Relaxed structures from a DFT study of Sn on In's site next to interstitial O in InGaZnO4 (P2/m); Ga and Zn ordered in rows

They can include metastable forms, forms that only their symmetry keeps from distorting, and reference structures, such as a clean host or a free molecule. Many lattices were held, and may come from another functional. Learned potentials proposed many of the starting structures, and made any amorphous part.

A supercell with the defect (12 Ga, 11 In, 49 O, 1 Sn and 12 Zn atoms, charge +1), relaxed in r2SCAN:
85
Lattice="1.6403 4.7527 -8.5799 1.5974 -6.6892 -8.6074 -9.9304 5.6838 -0.0275" pbc="T T T"
O -0.13 -0.088 -16.952
O -5.005 2.812 -16.883
O -1.76 0.876 -15.011
O -6.616 3.788 -14.881
Ga -4.997 2.796 -14.776
Zn -0.068 -0.052 -14.661
O -3.35 -0.036 -12.776
O -4.937 2.778 -12.825
O -6.64 5.784 -12.827
O 1.62 -2.82 -12.639
O 0.084 0.003 -12.608
O -1.633 2.807 -12.627
In -0.145 -1.997 -11.752
Sn 1.668 1.032 -11.769
In -6.554 3.734 -11.827
In -4.988 0.911 -11.625
In -1.681 0.91 -11.614
In -3.311 3.763 -11.649
O -1.752 -1.014 -10.671
O -4.981 4.696 -10.677
O -7.74 5.09 -10.666
O -6.729 7.601 -10.68
O -0.116 -3.87 -10.649
O -3.344 1.858 -10.618
O -5.017 -0.993 -10.523
O 0.111 1.84 -10.544
O -6.656 1.907 -10.549
O -1.68 4.727 -10.496
O 1.032 -1.245 -10.082
Zn -0.082 -3.843 -8.688
Zn -1.716 -0.993 -8.69
Zn -5.039 4.726 -8.695
Zn -6.663 7.549 -8.667
Ga -5.026 -1 -8.578
Ga -6.675 1.881 -8.603
Zn -3.337 1.861 -8.635
Ga -0.007 1.855 -8.555
Ga -1.698 4.72 -8.558
Ga -3.34 7.583 -8.562
O -3.41 -1.977 -8.388
O -5.067 0.889 -8.414
O -0.072 3.746 -8.378
Ga 1.53 -1.017 -8.259
O -8.299 0.942 -8.294
O -1.612 0.933 -8.309
O -6.744 3.76 -8.339
O -3.317 3.815 -8.264
O -8.347 6.563 -8.305
O -4.949 6.66 -8.299
O -0.129 -1.981 -8.073
O -5.04 -1.012 -6.47
O -6.676 1.843 -6.471
O -3.278 1.899 -6.362
O -0.07 1.88 -6.402
O -1.716 4.707 -6.394
O -8.395 4.676 -6.324
O -4.951 4.77 -6.324
O -6.574 7.604 -6.335
O -0.004 -3.839 -6.213
O -1.687 -0.913 -6.231
Ga -8.289 0.932 -6.202
Ga -3.342 3.786 -6.17
Ga -0.115 -1.948 -6.102
Zn -4.986 0.918 -6.07
Ga -1.667 0.952 -6.092
Ga -4.966 6.644 -6.111
Zn -3.36 -1.939 -6.044
Zn -6.629 3.759 -6.029
Zn -0.003 3.806 -6.035
Zn -8.293 6.662 -6.021
O -0.04 -1.925 -4.157
O -1.655 0.965 -4.153
O -3.365 3.765 -4.218
O -4.953 0.927 -4.093
O -6.629 3.795 -4.059
O -8.251 6.687 -4.053
In -3.337 1.872 -3.058
In -4.988 4.743 -3.065
In -1.679 -0.927 -3.025
In -6.607 1.881 -3.045
In 0.003 1.936 -3.01
In -8.26 4.788 -3.045
O -0.023 0 -2.029
O -4.969 2.839 -1.931
Zn -0.008 0.001 -0.052

A supercell with the defect (12 Ga, 11 In, 49 O, 1 Sn and 12 Zn atoms, charge +1), relaxed in HSE06:
85
Lattice="1.6403 4.7527 -8.5799 1.5974 -6.6892 -8.6074 -9.9304 5.6838 -0.0275" pbc="T T T"
O -0.141 -0.094 -16.961
O -5.001 2.814 -16.887
O -1.765 0.873 -15.004
O -6.61 3.792 -14.877
Ga -4.994 2.799 -14.768
Zn -0.067 -0.052 -14.653
O -3.352 -0.037 -12.767
O -4.944 2.783 -12.817
O -6.645 5.784 -12.822
O 1.621 -2.818 -12.623
O 0.085 0.005 -12.595
O -1.635 2.808 -12.615
Sn 1.668 1.035 -11.773
In -6.554 3.734 -11.818
In -0.144 -1.997 -11.742
In -4.989 0.911 -11.629
In -1.682 0.911 -11.613
In -3.312 3.764 -11.648
O -0.114 -3.873 -10.657
O -1.752 -1.011 -10.681
O -4.981 4.7 -10.689
O -7.759 5.086 -10.682
O -6.731 7.599 -10.695
O 0.114 1.842 -10.554
O -6.654 1.902 -10.555
O -3.347 1.858 -10.63
O -5.018 -0.991 -10.53
O -1.679 4.726 -10.504
O 1.046 -1.234 -10.088
Zn -0.083 -3.845 -8.69
Zn -1.716 -0.993 -8.693
Zn -5.036 4.728 -8.701
Zn -6.664 7.55 -8.676
Ga -5.03 -1.003 -8.586
Ga -6.678 1.876 -8.61
Zn -3.338 1.862 -8.641
Ga -0.013 1.853 -8.564
Ga -1.701 4.717 -8.567
Ga -3.346 7.58 -8.573
O -3.419 -1.984 -8.398
O -5.075 0.883 -8.417
O -0.08 3.74 -8.386
Ga 1.531 -1.018 -8.261
O -8.294 0.942 -8.297
O -1.609 0.937 -8.321
O -6.748 3.752 -8.347
O -3.311 3.816 -8.266
O -8.357 6.562 -8.31
O -4.947 6.663 -8.306
O -0.123 -1.977 -8.073
O -5.044 -1.017 -6.465
O -6.683 1.841 -6.463
O -3.269 1.905 -6.351
O -0.078 1.876 -6.393
O -1.718 4.706 -6.387
O -8.393 4.675 -6.331
O -4.939 4.776 -6.314
O -6.566 7.611 -6.323
O 0.002 -3.835 -6.213
O -1.678 -0.907 -6.226
Ga -8.288 0.932 -6.195
Ga -3.335 3.79 -6.16
Ga -0.109 -1.946 -6.104
Zn -4.987 0.917 -6.067
Ga -1.667 0.954 -6.077
Ga -4.963 6.647 -6.1
Zn -3.358 -1.94 -6.036
Zn -6.625 3.759 -6.024
Zn -0.005 3.806 -6.024
Zn -8.294 6.663 -6.017
O -0.04 -1.931 -4.158
O -3.361 3.768 -4.206
O -4.951 0.928 -4.084
O -1.658 0.963 -4.143
O -6.627 3.799 -4.049
O -8.253 6.685 -4.043
In -6.609 1.881 -3.053
In -3.337 1.872 -3.055
In -4.987 4.743 -3.062
In -1.678 -0.929 -3.027
In 0.003 1.935 -3.01
In -8.258 4.788 -3.045
O -0.022 -0.003 -2.042
O -4.972 2.837 -1.94
Zn -0.008 -0.002 -0.06

A supercell with the defect (12 Ga, 11 In, 49 O, 1 Sn and 12 Zn atoms, charge +1), relaxed in PBEsol:
85
Lattice="1.6403 4.7527 -8.5799 1.5974 -6.6892 -8.6074 -9.9304 5.6838 -0.0275" pbc="T T T"
O -0.126 -0.085 -16.946
O -5.007 2.811 -16.884
O -1.759 0.878 -15.013
O -6.62 3.786 -14.885
Ga -4.997 2.796 -14.777
Zn -0.07 -0.053 -14.662
O -3.349 -0.035 -12.773
O -4.935 2.777 -12.825
O -6.628 5.777 -12.828
O 1.618 -2.821 -12.643
O 0.072 -0.002 -12.614
O -1.635 2.809 -12.629
Sn 1.668 1.031 -11.785
In -6.553 3.733 -11.831
In -0.145 -1.997 -11.746
In -4.989 0.911 -11.625
In -1.683 0.911 -11.612
In -3.311 3.764 -11.648
O -1.751 -1.014 -10.664
O -4.981 4.695 -10.673
O -7.739 5.09 -10.666
O -6.726 7.6 -10.679
O -0.113 -3.871 -10.649
O -6.658 1.906 -10.552
O -3.345 1.859 -10.614
O -5.017 -0.991 -10.525
O 0.106 1.84 -10.547
O -1.682 4.73 -10.496
O 1.037 -1.237 -10.079
Zn -0.082 -3.845 -8.694
Zn -1.715 -0.993 -8.684
Zn -5.036 4.728 -8.695
Zn -6.663 7.55 -8.671
Ga -5.027 -0.999 -8.58
Ga -6.676 1.882 -8.606
Zn -3.337 1.863 -8.634
Ga -0.009 1.853 -8.558
Ga -1.698 4.72 -8.557
Ga -3.341 7.584 -8.563
O -3.409 -1.976 -8.385
O -5.066 0.891 -8.412
O -0.069 3.745 -8.378
Ga 1.534 -1.018 -8.257
O -8.304 0.942 -8.291
O -1.615 0.932 -8.305
O -6.737 3.762 -8.337
O -3.319 3.814 -8.263
O -8.344 6.566 -8.301
O -4.951 6.66 -8.299
O -0.129 -1.988 -8.075
O -5.039 -1.011 -6.471
O -6.675 1.845 -6.474
O -3.281 1.898 -6.363
O -0.07 1.879 -6.403
O -1.713 4.708 -6.398
O -8.392 4.676 -6.325
O -4.952 4.77 -6.326
O -6.577 7.603 -6.338
O -0.006 -3.839 -6.192
O -1.69 -0.915 -6.239
Ga -8.288 0.931 -6.202
Ga -3.341 3.787 -6.168
Ga -0.115 -1.947 -6.102
Zn -4.989 0.918 -6.071
Ga -1.669 0.952 -6.092
Ga -4.967 6.645 -6.11
Zn -3.362 -1.939 -6.042
Zn -6.628 3.758 -6.028
Zn -0.005 3.804 -6.036
Zn -8.295 6.662 -6.022
O -0.039 -1.912 -4.157
O -1.655 0.963 -4.152
O -3.365 3.766 -4.216
O -4.954 0.927 -4.096
O -6.628 3.795 -4.061
O -8.251 6.686 -4.056
In -3.336 1.871 -3.061
In -4.987 4.744 -3.064
In -1.68 -0.927 -3.018
In -6.605 1.881 -3.042
In 0.003 1.935 -3.014
In -8.259 4.788 -3.043
O -0.022 0.002 -2.025
O -4.966 2.839 -1.932
Zn -0.008 0.001 -0.051

A supercell with the defect (12 Ga, 11 In, 49 O, 1 Sn and 12 Zn atoms, charge +1), relaxed in RPBE:
85
Lattice="1.6403 4.7527 -8.5799 1.5974 -6.6892 -8.6074 -9.9304 5.6838 -0.0275" pbc="T T T"
Ga -1.742 0.895 -17.17
O -0.123 -0.086 -16.946
O -5.008 2.809 -16.892
O -1.76 0.878 -15.008
O -6.618 3.787 -14.881
Ga -4.995 2.793 -14.777
Zn -0.07 -0.053 -14.663
O -3.345 -0.032 -12.773
O -4.927 2.773 -12.828
O -6.624 5.777 -12.827
O 1.622 -2.818 -12.652
O 0.077 0.001 -12.618
O -1.628 2.806 -12.631
In -0.147 -1.998 -11.769
Sn 1.672 1.027 -11.781
In -6.553 3.737 -11.839
In -3.309 3.762 -11.651
In -4.987 0.913 -11.62
In -1.678 0.91 -11.606
O -0.116 -3.865 -10.653
O -1.749 -1.02 -10.666
O -4.98 4.689 -10.672
O -6.726 7.604 -10.675
O -6.659 1.915 -10.555
O -3.341 1.86 -10.61
O -7.722 5.099 -10.637
O -5.016 -0.993 -10.525
O 0.11 1.838 -10.543
O -1.684 4.73 -10.494
O 1.026 -1.244 -10.087
Zn -0.082 -3.845 -8.697
Zn -1.715 -0.994 -8.686
Zn -5.044 4.726 -8.694
Zn -6.665 7.546 -8.671
Ga -5.027 -1 -8.583
Ga -6.677 1.883 -8.612
Zn -3.339 1.861 -8.631
Ga -0.008 1.852 -8.56
Ga -1.7 4.719 -8.557
O -3.409 -1.975 -8.386
O -5.068 0.891 -8.424
O -0.07 3.746 -8.38
Ga 1.527 -1.021 -8.256
O -8.304 0.943 -8.3
O -1.615 0.932 -8.314
O -6.743 3.761 -8.337
O -3.323 3.814 -8.27
O -8.345 6.562 -8.3
O -4.95 6.659 -8.308
O -0.134 -1.991 -8.069
O -5.04 -1.01 -6.467
O -6.673 1.843 -6.472
O -3.283 1.896 -6.363
O -0.07 1.879 -6.399
O -1.717 4.705 -6.386
O -8.396 4.676 -6.307
O -4.958 4.771 -6.328
O -6.578 7.601 -6.338
O -0.004 -3.841 -6.185
O -1.693 -0.913 -6.235
Ga -8.286 0.933 -6.203
Ga -3.348 3.786 -6.171
Ga -0.119 -1.948 -6.093
Zn -4.988 0.918 -6.071
Ga -1.668 0.953 -6.091
Ga -4.967 6.645 -6.108
Zn -3.363 -1.94 -6.042
Zn -6.632 3.757 -6.028
Zn -0.002 3.805 -6.045
Zn -8.294 6.66 -6.022
O -0.038 -1.909 -4.15
O -1.652 0.965 -4.153
O -3.375 3.761 -4.223
O -4.956 0.926 -4.097
O -6.63 3.792 -4.061
O -8.248 6.693 -4.056
In -3.337 1.87 -3.062
In -4.989 4.744 -3.066
In -1.679 -0.927 -3.015
In -6.604 1.881 -3.032
In 0.004 1.939 -3.014
In -8.26 4.791 -3.047
O -0.021 0.006 -2.021
O -4.962 2.841 -1.929
Zn -0.008 0.001 -0.046
